Relaxed surfaces of BaCuMnP2 (I-4m2)

Miller indices refer to the conventional cell with roughly a = 4.0 Å, c = 12.5 Å. A slab's termination, or an adsorbate's site, needn't be the most stable one. Unless it was free, the lattice is the bulk crystal's, which may come from another functional.

A (001) slab (2 Ba, 2 Cu, 2 Mn and 4 P atoms, net moment 7.3 μB), relaxed in r2SCAN+rVV10 with the first 4 atoms held:
10
Lattice="3.9947 0 0 0 3.9947 0 0 0 26.4864" pbc="T T F"
Ba 0 0 12.326
P 1.997 1.997 14.161
Mn 1.997 0 15.456
Cu 0 1.997 15.456
P 0 0 8.033
Mn 0 1.997 9.148
Cu 1.997 0 9.249
P 1.997 1.997 10.439
P 0 0 16.88
Ba 1.997 1.997 18.286
